Relaxed crystal structures

CsPbIBr2 (P4/mmm), relaxed in r2SCAN+rVV10:
{"group": "P4/mmm", "cell": {"a": 5.886, "c": 6.284}, "sites": [["Cs", "1d", 0.5, 0.5, 0.5], ["Pb", "1a", 0, 0, 0], ["Br", "2f", 0, 0.5, 0], ["I", "1b", 0, 0, 0.5]]}

CsGeIBr2 (P4/mmm), relaxed in r2SCAN+rVV10:
{"group": "P4/mmm", "cell": {"a": 5.521, "c": 5.847}, "sites": [["Cs", "1d", 0.5, 0.5, 0.5], ["Ge", "1a", 0, 0, 0], ["Br", "2f", 0, 0.5, 0], ["I", "1b", 0, 0, 0.5]]}

Cs2Ge2I3Br3 (R3m), relaxed in r2SCAN+rVV10:
{"group": "R3m", "cell": {"a": 8.133, "c": 20.306}, "sites": [["Cs", "3a", 0, 0, 0.743], ["Cs", "3a", 0, 0, 0.2388], ["Ge", "3a", 0, 0, -0.0008], ["Ge", "3a", 0, 0, 0.5117], ["I", "9b", 0.1659, 0.8341, 0.0701], ["Br", "9b", 0.8236, 0.1764, 0.9075]]}

Cs2GeI2Br2 (I4/mmm), relaxed in r2SCAN+rVV10:
{"group": "I4/mmm", "cell": {"a": 5.533, "c": 18.697}, "sites": [["Cs", "4e", 0, 0, 0.3657], ["Ge", "2a", 0, 0, 0], ["I", "4e", 0, 0, 0.1613], ["Br", "4c", 0, 0.5, 0]]}

CsGeIBr2 (P4mm), relaxed in r2SCAN+rVV10:
{"group": "P4mm", "cell": {"a": 5.523, "c": 5.875}, "sites": [["Cs", "1b", 0.5, 0.5, 0.51], ["Ge", "1a", 0, 0, 0.021], ["I", "1a", 0, 0, 0.4968], ["Br", "2c", 0.5, 0, 0.0027]]}

Y2GeIBr (P3m1), relaxed in PBE:
{"group": "P3m1", "cell": {"a": 4.195, "c": 11.2}, "sites": [["Ge", "1a", 0, 0, 0], ["Y", "1b", "1/3", "2/3", 0.14], ["Y", "1c", "2/3", "1/3", 0.8587], ["I", "1c", "2/3", "1/3", 0.3207], ["Br", "1b", "1/3", "2/3", 0.7035]]}

In2IBr (P4/mmm), relaxed in PBE:
{"group": "P4/mmm", "cell": {"a": 4.872, "c": 6.903}, "sites": [["In", "1a", 0, 0, 0], ["In", "1d", 0.5, 0.5, 0.5], ["Br", "1c", 0.5, 0.5, 0], ["I", "1b", 0, 0, 0.5]]}

KInIBr (P4/mmm), relaxed in PBE:
{"group": "P4/mmm", "cell": {"a": 4.882, "c": 6.938}, "sites": [["K", "1a", 0, 0, 0], ["In", "1d", 0.5, 0.5, 0.5], ["Br", "1c", 0.5, 0.5, 0], ["I", "1b", 0, 0, 0.5]]}

Tl2IBr (P4/mmm), relaxed in r2SCAN+rVV10:
{"group": "P4/mmm", "cell": {"a": 4.806, "c": 6.802}, "sites": [["Tl", "1a", 0, 0, 0], ["Tl", "1d", 0.5, 0.5, 0.5], ["Br", "1c", 0.5, 0.5, 0], ["I", "1b", 0, 0, 0.5]]}

CsGeIBr2 (P4bm), relaxed in r2SCAN+rVV10:
{"group": "P4bm", "cell": {"a": 7.803, "c": 5.87}, "sites": [["Cs", "2b", 0.5, 0, 0.51], ["Ge", "2a", 0, 0, 0.0208], ["I", "2a", 0, 0, 0.5008], ["Br", "4c", 0.2345, 0.7345, 0.0056]]}
